Relaxed structures from a DFT study of Si in place of Zr at the 180° domain wall on (010) in polar orthorhombic (Pca21) ZrO2

They can include metastable forms and reference structures, such as a clean host or a free molecule. Learned potentials proposed many of the starting structures, and made any amorphous part.

The defect with the wall at one place (O112SiZr55), relaxed in r2SCAN+rVV10:
168
Lattice="5.0826 5.2714 0 -5.0826 5.2714 0 0.0007 0.0002 35.3542" pbc="T T T"
O -1.27 1.388 0.214
O -3.811 6.542 0.213
O 1.271 6.541 0.216
O -1.27 6.659 0.216
Zr 0.028 2.821 1.159
Zr -2.514 5.108 1.158
Zr 2.57 5.108 1.158
Zr 0.028 8.093 1.158
O -3.166 3.32 2.134
O 1.917 3.32 2.135
O -0.625 4.607 2.135
O -0.624 9.879 2.134
O -0.616 1.972 2.904
O -3.157 5.955 2.904
O 1.926 5.955 2.904
O -0.615 7.244 2.904
Zr 0.042 0.18 3.868
Zr 0.042 5.451 3.868
Zr -2.499 7.746 3.868
Zr 2.583 7.746 3.868
O -1.23 3.882 4.844
O -3.772 4.043 4.844
O 1.311 4.043 4.844
O -1.23 9.154 4.844
O 1.314 1.408 5.254
O -1.227 6.516 5.254
O 3.855 6.516 5.254
O 1.314 6.68 5.254
Zr 0.036 2.812 6.219
Zr -2.505 5.111 6.219
Zr 2.577 5.111 6.218
Zr 0.036 8.084 6.219
O -3.171 3.321 7.194
O 1.912 3.32 7.194
O -0.629 4.602 7.194
O -0.63 9.873 7.194
O -0.64 1.971 7.963
O -3.182 5.95 7.963
O 1.901 5.95 7.963
O -0.64 7.242 7.963
Zr 0.005 0.183 8.929
Zr 0.005 5.455 8.929
Zr -2.536 7.737 8.928
Zr 2.546 7.737 8.928
O 1.245 3.902 9.88
O -1.296 4.017 9.88
O 3.786 4.017 9.881
O 1.245 9.174 9.88
O 1.273 1.383 10.319
O -1.269 6.537 10.319
O 3.814 6.537 10.319
O 1.273 6.654 10.319
Zr -0.03 2.817 11.259
Zr -2.572 5.101 11.259
Zr 2.511 5.102 11.259
Zr -0.03 8.088 11.26
O -1.921 3.317 12.239
O 3.161 3.318 12.242
O 0.619 4.601 12.239
O 0.621 9.871 12.241
O 0.6 1.962 13.003
O -1.942 5.952 13.003
O 3.14 5.954 13.003
O 0.599 7.235 13.003
Zr -0.072 0.173 13.969
Zr -0.072 5.442 13.968
Zr -2.614 7.744 13.968
Zr 2.469 7.746 13.968
O 1.195 3.867 14.953
O -1.347 4.046 14.956
O 3.737 4.048 14.96
O 1.192 9.141 14.961
O -1.351 1.415 15.348
O 1.191 6.504 15.35
O -1.349 6.688 15.348
O -3.892 6.498 15.354
Zr -0.074 2.801 16.332
Zr -2.609 5.109 16.329
Zr 2.466 5.114 16.323
Zr -0.073 8.073 16.323
O -1.914 3.337 17.336
O 3.18 3.351 17.34
O 0.627 4.579 17.32
O 0.65 9.83 17.362
O 0.619 1.939 18.041
O -1.922 5.982 18.028
O 3.159 5.985 18.032
O 0.613 7.216 18.042
Zr -0.107 0.162 19.029
Zr -0.09 5.432 19.029
Zr -2.623 7.751 19.03
Zr 2.422 7.751 19.035
O 1.168 3.85 20.015
O -1.391 4.068 20.017
O 3.706 4.081 20.045
O 1.141 9.1 20.143
O 1.173 6.45 20.394
O -3.918 6.466 20.405
O -1.361 6.701 20.386
O 3.7 6.705 20.389
Zr -0.101 2.793 21.354
Zr -2.648 5.1 21.41
Zr 2.471 5.116 21.418
Zr -0.113 8.037 21.471
O 3.142 3.292 22.364
O -1.874 3.355 22.381
O 0.724 4.468 22.438
O 0.614 9.843 22.682
O -1.76 5.987 22.972
O 0.808 7.119 23.011
O 0.521 1.808 23.051
O 3.406 5.899 23.107
Si -0.147 0.243 23.894
Zr -2.724 7.614 23.979
Zr -0.03 5.408 24.064
Zr 2.546 7.727 24.091
O 4.125 4.329 24.957
O 1.355 3.722 25.112
O -1.243 4.12 25.07
O -3.984 6.085 25.06
O 1.467 8.826 25.331
O 1.207 6.338 25.405
O -1.42 6.772 25.382
O -1.319 1.524 25.469
Zr -2.645 5.108 26.398
Zr 2.651 5.135 26.363
Zr -0.02 8.034 26.413
Zr -0.048 2.85 26.47
O 0.794 4.566 27.445
O -1.789 8.674 27.375
O -1.737 3.438 27.507
O -4.355 4.541 27.476
O 0.836 1.862 27.987
O -1.768 6.03 28.063
O 3.306 6.034 28.088
O 0.756 7.207 28.104
Zr 0 0.166 29.118
Zr 0.002 5.431 29.078
Zr -2.516 7.758 29.079
Zr 2.536 7.762 29.125
O 1.261 3.845 30.095
O -1.279 4.077 30.127
O 3.801 4.063 30.087
O 1.261 9.134 30.123
O -1.284 1.429 30.491
O -3.823 6.516 30.453
O 1.254 6.496 30.486
O -1.29 6.706 30.48
Zr -0.01 2.822 31.47
Zr -2.555 5.126 31.47
Zr 2.525 5.112 31.467
Zr -0.016 8.077 31.473
O 3.199 3.327 32.447
O -4.433 4.612 32.445
O -1.883 3.334 32.457
O 0.664 4.604 32.452
O 0.671 1.968 33.202
O -1.871 5.964 33.207
O 3.203 5.962 33.204
O 0.664 7.243 33.21
Zr 0.003 0.185 34.176
Zr 0.006 5.457 34.181
Zr -2.535 7.745 34.178
Zr 2.547 7.746 34.177
O -1.24 3.91 35.135
O -3.782 4.021 35.131
O 1.301 4.02 35.133
O -1.241 9.181 35.132

The defect with the wall at one place (O112SiZr55), relaxed in r2SCAN+rVV10:
168
Lattice="5.0826 5.2714 0 -5.0826 5.2714 0 0.0007 0.0002 35.3542" pbc="T T T"
O -1.198 1.373 0.232
O -3.739 6.526 0.231
O 1.343 6.527 0.231
O -1.198 6.644 0.232
Zr 0.108 2.807 1.173
Zr -2.433 5.09 1.171
Zr 2.649 5.09 1.172
Zr 0.108 8.078 1.173
O -3.079 3.306 2.157
O 2.003 3.305 2.155
O -0.538 4.59 2.154
O -0.54 9.859 2.157
O -0.513 1.948 2.917
O -3.054 5.944 2.916
O 2.028 5.942 2.918
O -0.511 7.22 2.918
Zr -4.917 5.429 3.883
Zr 0.164 5.427 3.884
Zr -2.376 7.732 3.882
Zr 2.706 7.733 3.884
O -1.096 3.853 4.869
O -3.64 4.035 4.874
O 1.446 4.03 4.873
O -1.095 9.126 4.879
O -1.092 1.213 5.27
O -1.093 6.49 5.268
O -3.634 6.671 5.267
O 1.448 6.667 5.269
Zr 0.175 2.788 6.247
Zr -2.364 5.099 6.246
Zr 2.717 5.088 6.24
Zr 0.178 8.058 6.244
O -3.048 3.318 7.237
O -0.509 4.569 7.235
O 2.023 3.32 7.259
O -0.531 9.819 7.274
O -0.508 1.915 7.959
O -3.041 5.967 7.961
O 2.046 5.953 7.961
O -0.489 7.208 7.968
Zr -2.348 2.448 8.942
Zr 0.219 5.408 8.946
Zr -4.877 5.427 8.955
Zr -2.314 7.747 8.968
O -1.037 3.817 9.909
O -3.589 4.027 9.903
O 1.497 4.04 9.956
O -1.033 9.116 10.06
O -1.042 6.455 10.306
O -3.589 6.671 10.316
O 1.487 6.659 10.337
O -1.047 1.204 10.355
Zr -2.303 5.052 11.223
Zr 0.212 2.763 11.334
Zr 2.75 5.122 11.352
Zr 0.244 8.054 11.386
O -2.926 3.251 12.224
O 2.068 3.319 12.264
O -0.495 4.501 12.277
O -0.287 9.888 12.504
O -3.043 5.901 12.954
O 1.951 5.938 13.007
O -0.611 7.203 12.994
O -0.337 1.729 13.119
Si -4.521 5.54 13.672
Zr -0.003 5.449 14.017
Zr 2.626 7.662 14.036
Zr -2.497 7.795 14.035
O -3.942 4.205 14.736
O -1.307 3.909 14.905
O 1.239 4.045 14.948
O 1.163 1.325 15.14
O -1.366 9.067 15.086
O 1.22 6.717 15.3
O -1.315 6.497 15.357
O 3.717 6.647 15.527
Zr -0.045 2.81 16.313
Zr -2.627 5.125 16.271
Zr 2.569 5.126 16.298
Zr -0.042 8.109 16.312
O 1.835 8.619 17.213
O 1.809 3.318 17.304
O -0.75 4.583 17.291
O 4.379 4.601 17.347
O -3.272 5.995 17.981
O 1.84 5.986 18.019
O -0.707 7.23 18.016
O -0.678 1.989 18.087
Zr -0.012 0.196 19.035
Zr -0.007 5.442 18.988
Zr -2.552 7.764 19.006
Zr 2.537 7.762 18.991
O -1.27 3.882 19.999
O -3.8 4.055 19.971
O 1.272 4.059 19.994
O -1.271 9.15 20.005
O 1.285 1.416 20.395
O -1.259 6.51 20.379
O 3.806 6.53 20.41
O 1.28 6.694 20.382
Zr 0.007 2.823 21.366
Zr -2.526 5.115 21.361
Zr 2.546 5.116 21.366
Zr 0.013 8.085 21.36
O -3.188 3.325 22.339
O 1.892 3.326 22.346
O -0.647 4.609 22.346
O 4.44 4.612 22.34
O -0.642 1.976 23.113
O -3.184 5.958 23.11
O 1.893 5.962 23.11
O -0.647 7.242 23.103
Zr 0.016 0.184 24.073
Zr 0.015 5.457 24.079
Zr -2.527 7.744 24.075
Zr 2.557 7.746 24.074
O 1.265 3.909 25.034
O -1.276 4.02 25.035
O 3.807 4.019 25.033
O 1.266 9.18 25.033
O 1.295 1.385 25.471
O -1.247 6.543 25.468
O 3.834 6.542 25.468
O 1.294 6.658 25.47
Zr 0.001 2.817 26.416
Zr -2.541 5.107 26.415
Zr 2.543 5.106 26.414
Zr 0.001 8.09 26.416
O -1.882 3.319 27.393
O 3.201 3.319 27.392
O -4.422 4.603 27.393
O 0.66 4.603 27.393
O 0.656 1.969 28.162
O -1.884 5.951 28.161
O 3.198 5.95 28.162
O 0.656 7.241 28.162
Zr 0.003 0.176 29.128
Zr 0.003 5.447 29.128
Zr -2.538 7.741 29.127
Zr 2.545 7.741 29.127
O 1.279 3.877 30.106
O -1.262 4.038 30.106
O 3.821 4.038 30.106
O 1.279 9.148 30.106
O -1.265 1.404 30.514
O -3.806 6.509 30.514
O 1.277 6.509 30.514
O -1.265 6.676 30.514
Zr 0.019 2.805 31.483
Zr -2.523 5.106 31.482
Zr 2.559 5.106 31.482
Zr 0.019 8.076 31.483
O -1.85 3.316 32.459
O -4.391 4.592 32.459
O 0.692 4.592 32.459
O -1.85 8.587 32.459
O 0.708 1.963 33.226
O -1.832 5.943 33.226
O 3.25 5.943 33.226
O 0.708 7.234 33.226
Zr 0.066 0.175 34.195
Zr 0.066 5.447 34.195
Zr -2.475 7.728 34.194
Zr 2.607 7.728 34.194
O -1.171 3.892 35.146
O -3.712 4.008 35.148
O 1.37 4.008 35.147
O -1.17 9.164 35.147

The defect with the wall at one place (O112SiZr55), relaxed in r2SCAN+rVV10:
168
Lattice="5.0826 5.2714 0 -5.0826 5.2714 0 0.0007 0.0002 35.3542" pbc="T T T"
O -1.291 1.384 0.221
O -3.832 6.538 0.221
O 1.251 6.538 0.221
O -1.291 6.655 0.222
Zr 0.007 2.817 1.164
Zr -2.534 5.104 1.163
Zr 2.549 5.104 1.163
Zr 0.007 8.088 1.164
O -3.186 3.316 2.14
O 1.897 3.316 2.14
O -0.645 4.604 2.14
O 4.438 4.604 2.14
O -0.635 1.968 2.91
O -3.177 5.951 2.91
O 1.906 5.951 2.91
O -0.635 7.24 2.91
Zr 0.022 0.176 3.874
Zr 0.022 5.447 3.874
Zr -2.52 7.743 3.873
Zr 2.563 7.743 3.874
O -1.251 3.879 4.85
O 1.291 4.039 4.85
O -1.25 9.15 4.85
O -3.792 4.039 4.85
O 1.294 1.405 5.26
O -1.248 6.513 5.26
O 3.835 6.513 5.26
O 1.294 6.676 5.26
Zr 0.016 2.809 6.225
Zr -2.526 5.108 6.225
Zr 2.557 5.108 6.226
Zr 0.015 8.08 6.226
O -3.191 3.318 7.202
O 1.893 3.317 7.2
O -0.649 4.599 7.2
O 4.433 4.599 7.201
O -0.66 1.969 7.969
O -3.202 5.948 7.97
O 1.882 5.947 7.971
O -0.66 7.239 7.97
Zr -0.015 0.181 8.935
Zr -0.014 5.45 8.935
Zr -2.557 7.733 8.936
Zr 2.527 7.737 8.936
O 1.226 3.896 9.886
O -1.316 4.014 9.889
O 3.768 4.014 9.892
O 1.223 9.172 9.893
O 1.253 1.376 10.33
O -1.287 6.536 10.325
O 3.794 6.534 10.324
O 1.253 6.653 10.326
Zr -0.05 2.812 11.274
Zr -2.586 5.098 11.271
Zr 2.489 5.101 11.265
Zr -0.049 8.084 11.264
O 0.603 4.601 12.239
O -1.938 3.314 12.255
O 3.155 3.327 12.258
O 0.624 9.853 12.278
O 0.587 1.958 13.012
O -1.956 5.959 13
O 3.127 5.964 13.002
O 0.582 7.237 13.013
Zr -0.105 0.166 13.975
Zr -0.088 5.437 13.975
Zr -2.622 7.744 13.977
Zr 2.423 7.743 13.981
O 1.174 3.858 14.952
O -1.384 4.057 14.954
O 3.711 4.07 14.982
O 1.146 9.108 15.08
O 1.177 6.456 15.346
O -1.356 6.693 15.338
O 3.705 6.697 15.34
O -3.913 6.472 15.356
Zr -0.096 2.795 16.295
Zr -2.641 5.098 16.349
Zr 2.477 5.112 16.358
Zr -0.105 8.04 16.412
O 3.143 3.287 17.303
O -1.875 3.352 17.32
O 0.726 4.468 17.378
O 0.613 9.844 17.621
O -1.765 5.98 17.919
O 0.515 1.809 17.997
O 0.801 7.122 17.961
O 3.402 5.893 18.052
Si -0.146 0.244 18.836
Zr -2.723 7.611 18.92
Zr -0.028 5.407 19.006
Zr 2.547 7.725 19.032
O 4.128 4.327 19.901
O -1.24 4.119 20.015
O -3.981 6.082 20.002
O 1.358 3.719 20.054
O 1.209 6.334 20.349
O -1.419 6.772 20.324
O 1.471 8.823 20.275
O -1.316 1.523 20.409
Zr -2.642 5.108 21.341
Zr 2.655 5.132 21.303
Zr -0.043 2.846 21.411
Zr -0.016 8.03 21.354
O -1.778 8.677 22.322
O -4.343 4.531 22.425
O 0.807 4.556 22.393
O -1.726 3.441 22.455
O 0.847 1.852 22.919
O -1.759 6.032 22.999
O 3.315 6.036 23.023
O 0.764 7.199 23.041
Zr 0.002 5.425 24.018
Zr -2.517 7.758 24.018
Zr -0.002 0.161 24.058
Zr 2.534 7.762 24.064
O 1.26 3.835 25.044
O 3.799 4.068 25.036
O -1.28 4.082 25.077
O 1.26 9.124 25.073
O -1.286 1.435 25.427
O -3.825 6.504 25.388
O 1.252 6.483 25.422
O -1.292 6.713 25.416
Zr -0.008 2.814 26.415
Zr -2.554 5.129 26.415
Zr 2.527 5.114 26.411
Zr -0.014 8.069 26.417
O -1.846 3.353 27.428
O -4.396 4.588 27.416
O 0.7 4.581 27.421
O -1.847 8.617 27.417
O 0.698 1.941 28.118
O -1.845 5.986 28.124
O 3.229 5.982 28.121
O 0.69 7.217 28.127
Zr -0.019 0.172 29.116
Zr -0.016 5.443 29.121
Zr -2.557 7.755 29.118
Zr 2.526 7.755 29.117
O 1.245 3.87 30.107
O -1.296 4.056 30.109
O 3.786 4.054 30.106
O 1.245 9.143 30.105
O -1.301 1.416 30.499
O -3.842 6.511 30.499
O 1.24 6.509 30.502
O -1.301 6.687 30.501
Zr -0.029 2.812 31.476
Zr -2.571 5.113 31.475
Zr 2.513 5.112 31.475
Zr -0.028 8.084 31.475
O -1.908 3.321 32.453
O 3.176 3.321 32.452
O 0.635 4.603 32.453
O 0.634 9.875 32.452
O 0.64 1.968 33.217
O -1.901 5.955 33.217
O 3.182 5.955 33.216
O 0.639 7.24 33.217
Zr -0.016 0.182 34.184
Zr -0.016 5.454 34.184
Zr -2.557 7.741 34.184
Zr 2.525 7.741 34.184
O -1.262 3.905 35.138
O -3.803 4.017 35.138
O 1.28 4.017 35.138
O -1.262 9.177 35.137

The defect with the wall at one place (O112SiZr55), relaxed in r2SCAN+rVV10:
168
Lattice="5.0826 5.2714 0 -5.0826 5.2714 0 0.0007 0.0002 35.3542" pbc="T T T"
O -1.287 1.382 0.223
O -3.829 6.537 0.223
O 1.254 6.537 0.223
O -1.288 6.653 0.223
Zr 0.01 2.816 1.167
Zr -2.532 5.104 1.167
Zr 2.551 5.104 1.167
Zr 0.01 8.088 1.167
O -3.188 3.319 2.145
O 1.894 3.319 2.146
O -0.646 4.602 2.146
O 4.436 4.602 2.145
O -0.637 1.968 2.911
O -3.178 5.954 2.911
O 1.905 5.954 2.911
O -0.637 7.24 2.911
Zr 0.025 0.176 3.877
Zr 0.025 5.448 3.877
Zr -2.516 7.746 3.877
Zr 2.566 7.746 3.877
O -1.248 3.876 4.862
O -3.788 4.048 4.861
O 1.294 4.048 4.861
O -1.247 9.147 4.861
O 1.296 1.416 5.259
O -1.245 6.507 5.259
O 3.838 6.508 5.259
O 1.296 6.688 5.259
Zr 0.015 2.808 6.233
Zr -2.528 5.117 6.234
Zr 2.556 5.117 6.234
Zr 0.014 8.08 6.234
O 1.859 3.34 7.23
O -0.684 4.584 7.233
O 4.401 4.586 7.231
O 1.857 8.613 7.233
O -0.683 1.952 7.953
O -3.225 5.973 7.954
O 1.857 5.973 7.953
O -0.685 7.224 7.952
Zr 0.005 0.175 8.942
Zr 0.003 5.447 8.941
Zr -2.539 7.751 8.941
Zr 2.547 7.752 8.941
O -1.267 3.873 9.929
O -3.803 4.054 9.934
O 1.275 4.053 9.923
O -1.264 9.148 9.921
O 1.28 1.415 10.325
O -1.262 6.513 10.321
O 3.821 6.511 10.322
O 1.28 6.692 10.324
Zr 0.002 2.813 11.303
Zr -2.538 5.118 11.303
Zr 2.539 5.115 11.295
Zr -0.001 8.087 11.294
O 1.877 3.322 12.272
O -0.666 4.607 12.266
O 4.405 4.606 12.272
O 1.847 8.617 12.308
O -0.697 1.973 13.037
O -3.227 5.957 13.046
O 1.856 5.967 13.028
O -0.684 7.249 13.03
Zr -0.038 0.188 13.998
Zr -0.028 5.467 14.004
Zr -2.562 7.747 14.014
Zr 2.487 7.74 14.024
O 1.207 3.909 14.94
O -1.345 4.029 14.937
O 3.749 4.037 14.966
O 1.175 9.181 15.063
O 1.235 1.378 15.4
O -1.297 6.542 15.384
O 3.774 6.542 15.377
O 1.234 6.643 15.398
Zr -0.079 2.818 16.298
Zr -2.612 5.111 16.335
Zr 2.5 5.097 16.344
Zr -0.069 8.089 16.426
O -1.931 3.321 17.27
O 3.108 3.252 17.27
O 0.687 4.507 17.346
O 0.556 9.892 17.603
O 0.437 1.846 18.048
O -1.817 5.936 17.97
O 0.725 7.167 18.024
O 3.326 5.868 18.073
Si -0.194 0.287 18.866
Zr -2.723 7.59 18.925
Zr -0.025 5.413 19.019
Zr 2.545 7.725 19.021
O 4.125 4.309 19.902
O 1.361 3.724 20.041
O -1.233 4.098 20.003
O -3.967 6.086 20.015
O -1.409 6.76 20.334
O 1.475 8.825 20.265
O -1.274 1.485 20.353
O 1.225 6.337 20.364
Zr -2.631 5.096 21.335
Zr 2.66 5.116 21.298
Zr -0.006 8.027 21.35
Zr -0.029 2.831 21.4
O -1.778 8.66 22.318
O -1.723 3.411 22.433
O -4.337 4.522 22.421
O 0.805 4.543 22.384
O 0.848 1.847 22.922
O -1.762 6.01 23.006
O 3.323 6.026 23.009
O 0.762 7.191 23.043
Zr 0.009 5.415 24.015
Zr -2.51 7.745 24.017
Zr 0.006 0.152 24.055
Zr 2.54 7.752 24.058
O 1.267 3.826 25.041
O 3.806 4.058 25.032
O -1.275 4.069 25.068
O 1.267 9.115 25.069
O -1.279 1.425 25.419
O -3.818 6.494 25.388
O 1.261 6.474 25.419
O -1.284 6.701 25.416
Zr -0.002 2.805 26.411
Zr -2.545 5.119 26.413
Zr 2.534 5.105 26.409
Zr -0.006 8.061 26.415
O -1.84 3.344 27.424
O -4.389 4.579 27.414
O 0.705 4.573 27.418
O -1.84 8.608 27.414
O 0.703 1.934 28.117
O -1.84 5.977 28.124
O 3.235 5.975 28.119
O 0.696 7.209 28.125
Zr -0.012 0.165 29.115
Zr -0.01 5.436 29.119
Zr -2.552 7.748 29.118
Zr 2.531 7.748 29.117
O 1.25 3.864 30.106
O 3.791 4.049 30.105
O -1.291 4.051 30.109
O 1.25 9.137 30.105
O -1.296 1.411 30.498
O -3.837 6.505 30.498
O 1.245 6.503 30.501
O -1.295 6.682 30.501
Zr -0.024 2.807 31.476
Zr -2.566 5.109 31.476
Zr 2.518 5.108 31.476
Zr -0.023 8.079 31.476
O -1.902 3.317 32.454
O 3.181 3.317 32.453
O 0.64 4.599 32.454
O 0.639 9.871 32.453
O 0.645 1.965 33.217
O -1.897 5.952 33.218
O 3.186 5.952 33.217
O 0.644 7.237 33.218
Zr -0.012 0.18 34.186
Zr -0.012 5.451 34.185
Zr -2.553 7.738 34.186
Zr 2.529 7.739 34.186
O -1.258 3.903 35.141
O -3.8 4.016 35.14
O 1.283 4.015 35.141
O -1.258 9.175 35.141

The defect with the wall at one place (O112SiZr55), relaxed in r2SCAN+rVV10:
168
Lattice="5.0826 5.2714 0 -5.0826 5.2714 0 0.0007 0.0002 35.3542" pbc="T T T"
O -1.244 1.375 0.224
O -3.787 6.525 0.227
O 1.296 6.525 0.227
O -1.244 6.646 0.224
Zr 0.062 2.811 1.156
Zr -2.479 5.095 1.16
Zr 2.603 5.095 1.159
Zr 0.062 8.083 1.156
O -3.125 3.314 2.143
O 1.958 3.313 2.142
O -0.581 4.599 2.142
O -0.581 9.871 2.142
O -0.557 1.964 2.906
O -3.096 5.954 2.907
O 1.986 5.954 2.907
O -0.557 7.236 2.906
Zr 0.116 0.175 3.864
Zr 0.116 5.447 3.864
Zr -2.424 7.749 3.867
Zr 2.658 7.748 3.866
O -1.148 3.879 4.853
O -3.688 4.052 4.854
O 1.394 4.052 4.853
O -1.148 9.15 4.854
O -1.141 1.241 5.253
O -1.141 6.513 5.253
O -3.684 6.691 5.252
O 1.399 6.691 5.253
Zr 0.126 2.817 6.216
Zr -2.416 5.122 6.22
Zr 2.666 5.122 6.22
Zr 0.126 8.088 6.218
O -3.104 3.351 7.226
O 1.978 3.35 7.224
O -0.559 4.596 7.222
O -0.563 9.865 7.226
O -0.547 1.962 7.94
O -3.084 5.99 7.941
O 1.998 5.987 7.942
O -0.544 7.234 7.943
Zr 0.158 0.189 8.92
Zr -2.382 2.499 8.926
Zr 0.157 5.456 8.922
Zr -2.382 7.771 8.923
O -1.102 3.884 9.915
O -3.646 4.08 9.921
O 1.442 4.075 9.92
O -1.102 9.161 9.927
O -1.094 1.246 10.31
O -1.094 6.529 10.307
O -3.638 6.716 10.304
O 1.445 6.711 10.308
Zr 0.172 2.83 11.287
Zr -2.369 5.147 11.285
Zr 2.71 5.132 11.282
Zr 0.175 8.105 11.274
O -3.06 3.37 12.278
O 2.016 3.368 12.302
O -0.509 4.622 12.265
O -0.546 9.862 12.325
O -0.525 1.964 12.995
O -3.043 6.018 12.997
O 2.031 6.01 12.998
O -0.495 7.266 13.008
Zr 0.197 0.211 13.993
Zr -2.367 2.497 13.974
Zr 0.196 5.481 13.969
Zr -2.308 7.809 14.009
O -1.053 3.889 14.909
O -3.602 4.08 14.948
O 1.49 4.117 14.974
O -1.036 9.182 15.132
O -1.059 6.519 15.349
O -3.604 6.74 15.325
O -1.06 1.271 15.393
O 1.466 6.723 15.381
Zr 0.215 2.877 16.292
Zr -2.317 5.1 16.258
Zr 2.721 5.192 16.394
Zr 0.245 8.105 16.453
O -2.98 3.326 17.292
O 2.082 3.373 17.28
O -0.511 4.582 17.276
O -0.341 9.999 17.611
O -3.136 5.992 17.922
O -0.432 1.938 18.077
O 1.902 5.96 18.058
O -0.584 7.234 18.072
Si 0.413 0.589 18.555
Zr -0.03 5.421 19.091
Zr 2.522 7.664 19.138
Zr -2.453 7.842 19.067
O 1.2 3.805 19.982
O -1.322 4.018 19.959
O 1.025 1.13 20.071
O 3.731 3.947 20.069
O 1.28 8.987 20.057
O -1.415 6.522 20.402
O 1.154 6.513 20.426
O 3.647 6.631 20.522
Zr -0.105 2.735 21.344
Zr -2.67 5.03 21.343
Zr 2.514 5.06 21.37
Zr -0.073 8.056 21.356
O 0.627 4.526 22.342
O -1.895 3.328 22.369
O 3.188 3.31 22.408
O 0.622 9.802 22.362
O 0.682 1.854 22.982
O -1.922 5.915 23.07
O 3.164 5.926 23.117
O 0.624 7.182 23.095
Zr -0.068 5.393 24.031
Zr -0.075 0.12 24.075
Zr -2.597 7.689 24.066
Zr 2.466 7.703 24.069
O 1.204 3.813 25.043
O -1.337 4.011 25.059
O 3.752 4.011 25.071
O 1.204 9.099 25.059
O -3.892 6.457 25.426
O 1.201 6.456 25.448
O -1.342 6.646 25.448
O 3.747 6.656 25.448
Zr -0.054 2.772 26.418
Zr -2.594 5.078 26.42
Zr 2.483 5.078 26.421
Zr -0.055 8.031 26.422
O -1.891 3.309 27.424
O 0.65 4.545 27.421
O -1.893 8.575 27.426
O 0.65 9.814 27.423
O 0.658 1.914 28.135
O -1.886 5.937 28.141
O 3.194 5.938 28.138
O 0.654 7.189 28.144
Zr -0.032 0.142 29.121
Zr -0.032 5.414 29.125
Zr -2.574 7.716 29.127
Zr 2.508 7.718 29.127
O 1.241 3.845 30.111
O -1.301 4.021 30.112
O 3.782 4.021 30.112
O 1.242 9.117 30.113
O -1.307 1.387 30.509
O -3.85 6.481 30.51
O 1.234 6.481 30.512
O -1.306 6.657 30.511
Zr -0.025 2.785 31.477
Zr -2.566 5.089 31.48
Zr 2.518 5.089 31.48
Zr -0.025 8.057 31.477
O -1.892 3.302 32.458
O 0.648 4.578 32.457
O -1.892 8.573 32.458
O 0.647 9.849 32.458
O 0.665 1.953 33.222
O -1.878 5.932 33.224
O 3.205 5.933 33.223
O 0.665 7.224 33.223
Zr 0.021 0.169 34.185
Zr 0.02 5.441 34.184
Zr -2.521 7.722 34.188
Zr 2.561 7.723 34.188
O -1.218 3.892 35.14
O -3.758 4.006 35.138
O 1.325 4.006 35.138
O -1.218 9.163 35.14
